Relaxed structures from a DFT study of these cases:
- Ag in place of one Si atom in the top plane of the Si-terminated NiSi2(111) surface
- Ag in place of one Si atom 1.4 Å below the Si-terminated NiSi2(111) surface
- Ag in place of one Si atom 3.0 Å below the Si-terminated NiSi2(111) surface
- Ag in place of one Si atom 4.6 Å below the Si-terminated NiSi2(111) surface

They can include metastable forms, forms that only their symmetry keeps from distorting, and reference structures, such as a clean host or a free molecule. Many lattices were held, and may come from another functional. Learned potentials proposed many of the starting structures, and made any amorphous part.

A slab (1 Ag, 16 Ni and 31 Si atoms), relaxed in rev-vdW-DF2 with the first 16 atoms held:
48
Lattice="7.6835 0 0 -3.8417 6.6541 0 0 0 24.5" pbc="T T F"
Si 0 2.218 5.5
Si 3.842 2.218 5.5
Si -1.921 5.545 5.5
Si 1.921 5.545 5.5
Ni 1.921 1.109 6.284
Ni 5.763 1.109 6.284
Ni 0 4.436 6.284
Ni 3.842 4.436 6.284
Si 0 0 7.068
Si 3.842 0 7.068
Si -1.921 3.327 7.068
Si 1.921 3.327 7.068
Si 1.921 1.109 8.637
Si 5.763 1.109 8.637
Si 0 4.436 8.637
Si 3.842 4.436 8.637
Ni 0 0 9.427
Ni -1.918 3.329 9.415
Ni 1.918 3.329 9.415
Ni 0 6.651 9.415
Si 0 2.22 10.239
Si 3.842 2.218 10.216
Si -1.919 5.544 10.239
Si 1.919 5.544 10.239
Si 0 0 11.803
Si -1.913 3.332 11.79
Si 1.913 3.332 11.79
Si 0 6.645 11.79
Ni 3.842 2.218 12.531
Ni 0 2.222 12.579
Ni -1.918 5.543 12.578
Ni 1.917 5.543 12.579
Si 1.918 1.107 13.365
Si 5.766 1.107 13.366
Si 0 4.436 13.406
Si 3.842 4.44 13.365
Si 3.843 2.218 14.895
Si 0.001 2.208 15.025
Si -1.929 5.55 15.025
Si 1.931 5.55 15.025
Ni 1.996 1.152 15.634
Ni 5.689 1.152 15.634
Ni 3.843 4.35 15.634
Ni 0.001 4.436 15.683
Si -1.908 3.334 16.426
Si 1.91 3.334 16.426
Si 0.001 6.641 16.426
Ag -3.84 6.652 16.797

A slab (1 Ag, 16 Ni and 31 Si atoms), relaxed in rev-vdW-DF2 with the first 16 atoms held:
48
Lattice="7.6835 0 0 -3.8417 6.6541 0 0 0 24.5" pbc="T T F"
Si 0 2.218 5.5
Si 3.842 2.218 5.5
Si -1.921 5.545 5.5
Si 1.921 5.545 5.5
Ni 1.921 1.109 6.284
Ni 5.763 1.109 6.284
Ni 0 4.436 6.284
Ni 3.842 4.436 6.284
Si 0 0 7.068
Si 3.842 0 7.068
Si -1.921 3.327 7.068
Si 1.921 3.327 7.068
Si 1.921 1.109 8.637
Si 5.763 1.109 8.637
Si 0 4.436 8.637
Si 3.842 4.436 8.637
Ni 0.017 0.01 9.411
Ni 3.824 0.01 9.411
Ni -1.921 3.327 9.432
Ni 1.921 3.307 9.411
Si 1.921 5.545 10.145
Si -0.005 2.221 10.269
Si 3.847 2.221 10.269
Si -1.921 5.539 10.269
Si 0.009 0.004 11.794
Si 3.833 0.005 11.794
Si -1.921 3.327 11.833
Si 1.921 3.316 11.793
Ni 1.921 5.544 12.365
Ni -0.006 2.221 12.621
Ni 3.848 2.221 12.622
Ni -1.921 5.538 12.621
Si 1.921 1.108 13.385
Si 5.763 1.079 13.453
Si 0.025 4.45 13.453
Si 3.817 4.45 13.453
Ag 1.921 5.544 14.873
Si -0.01 2.223 15.02
Si 3.853 2.223 15.02
Si -1.921 5.532 15.019
Ni 1.921 1.108 15.68
Ni 5.763 1.224 15.857
Ni -0.1 4.377 15.857
Ni 3.942 4.377 15.857
Si 0.006 0.002 16.417
Si 3.837 0.002 16.417
Si 1.921 3.319 16.417
Si -1.921 3.326 16.635

A slab (1 Ag, 16 Ni and 31 Si atoms), relaxed in rev-vdW-DF2 with the first 16 atoms held:
48
Lattice="7.6835 0 0 -3.8417 6.6541 0 0 0 24.5" pbc="T T F"
Si 0 2.218 5.5
Si 3.842 2.218 5.5
Si -1.921 5.545 5.5
Si 1.921 5.545 5.5
Ni 1.921 1.109 6.284
Ni 5.763 1.109 6.284
Ni 0 4.436 6.284
Ni 3.842 4.436 6.284
Si 0 0 7.068
Si 3.842 0 7.068
Si -1.921 3.327 7.068
Si 1.921 3.327 7.068
Si 1.921 1.109 8.637
Si 5.763 1.109 8.637
Si 0 4.436 8.637
Si 3.842 4.436 8.637
Ni 0.006 0.003 9.412
Ni 3.836 0.003 9.412
Ni -1.921 3.327 9.43
Ni 1.921 3.32 9.412
Si -0.006 2.221 10.243
Si 3.847 2.221 10.243
Si -1.921 5.538 10.243
Si 1.921 5.545 10.195
Si -1.921 3.326 11.83
Si 1.921 3.333 11.787
Si 0.007 6.649 11.787
Si 3.836 6.65 11.787
Ni 1.922 5.544 12.484
Ni -0.005 2.22 12.574
Ni 3.847 2.22 12.574
Ni -1.92 5.538 12.575
Si 1.921 1.108 13.322
Si 5.763 1.032 13.402
Si 0.067 4.473 13.402
Si 3.777 4.473 13.402
Si -0.017 2.226 14.925
Si 3.861 2.226 14.925
Si -1.919 5.52 14.925
Ni 1.922 1.105 15.651
Ni 5.764 1.152 15.703
Ni -0.039 4.409 15.703
Ni 3.884 4.409 15.703
Si 0.066 0.034 16.262
Si 3.779 0.034 16.262
Si 1.923 3.249 16.263
Si -1.919 3.324 16.452
Ag 1.922 5.541 17.111

A slab (1 Ag, 16 Ni and 31 Si atoms), relaxed in rev-vdW-DF2 with the first 16 atoms held:
48
Lattice="7.6835 0 0 -3.8417 6.6541 0 0 0 24.5" pbc="T T F"
Si 0 2.218 5.5
Si 3.842 2.218 5.5
Si -1.921 5.545 5.5
Si 1.921 5.545 5.5
Ni 1.921 1.109 6.284
Ni 5.763 1.109 6.284
Ni 0 4.436 6.284
Ni 3.842 4.436 6.284
Si 0 0 7.068
Si 3.842 0 7.068
Si -1.921 3.327 7.068
Si 1.921 3.327 7.068
Si 1.921 1.109 8.637
Si 5.763 1.109 8.637
Si 0 4.436 8.637
Si 3.842 4.436 8.637
Ni 0 0 9.362
Ni 3.842 0.005 9.428
Ni 1.925 3.324 9.428
Ni 5.758 3.324 9.428
Si 0 2.212 10.223
Si -1.927 5.548 10.223
Si 1.926 5.548 10.223
Si 3.842 2.218 10.28
Si 0 0 11.697
Si -1.899 3.339 11.834
Si 1.899 3.339 11.834
Si 0 6.628 11.834
Ni 0 2.083 12.52
Ni -2.038 5.612 12.52
Ni 2.037 5.612 12.52
Ni 3.841 2.217 12.613
Si 1.911 1.103 13.373
Si 5.772 1.103 13.372
Ag -0.001 4.436 13.439
Si 3.841 4.446 13.373
Si 0 2.238 14.949
Si -1.903 5.535 14.949
Si 1.903 5.534 14.949
Si 3.841 2.218 14.98
Ni 1.927 1.112 15.693
Ni 5.756 1.112 15.692
Ni 3.842 4.428 15.693
Ni 0 4.436 16.002
Si 7.683 0 16.377
Si 3.841 0.021 16.452
Si 1.939 3.316 16.452
Si 5.744 3.316 16.451

A slab (1 Ag, 16 Ni and 31 Si atoms), relaxed in rev-vdW-DF2 with the first 16 atoms held:
48
Lattice="7.6835 0 0 -3.8417 6.6541 0 0 0 24.5" pbc="T T F"
Si 0 2.218 5.5
Si 3.842 2.218 5.5
Si -1.921 5.545 5.5
Si 1.921 5.545 5.5
Ni 1.921 1.109 6.284
Ni 5.763 1.109 6.284
Ni 0 4.436 6.284
Ni 3.842 4.436 6.284
Si 0 0 7.068
Si 3.842 0 7.068
Si -1.921 3.327 7.068
Si 1.921 3.327 7.068
Si 1.921 1.109 8.637
Si 5.763 1.109 8.637
Si 0 4.436 8.637
Si 3.842 4.436 8.637
Ni 0 0 9.286
Ni -1.918 3.329 9.429
Ni 1.918 3.329 9.429
Ni 0 6.65 9.429
Si 3.842 2.218 10.234
Si 0 2.199 10.286
Si -1.937 5.554 10.286
Si 1.937 5.554 10.286
Ag 0 -0.001 11.798
Si -1.912 3.332 11.805
Si 1.913 3.332 11.805
Si 0 6.644 11.805
Ni 3.842 2.218 12.571
Ni 0 2.37 12.685
Ni -1.789 5.469 12.685
Ni 1.789 5.469 12.685
Si 1.9 1.097 13.345
Si 5.783 1.097 13.345
Si 3.842 4.46 13.345
Si 0 4.436 13.553
Si 3.842 2.218 14.932
Si 0 2.245 15.017
Si -1.897 5.531 15.017
Si 1.897 5.531 15.017
Ni 1.927 1.112 15.687
Ni 5.756 1.112 15.687
Ni 3.842 4.428 15.687
Ni 0 4.435 15.877
Si 0 0 16.395
Si 3.842 0.031 16.467
Si 1.948 3.311 16.466
Si 5.735 3.311 16.467
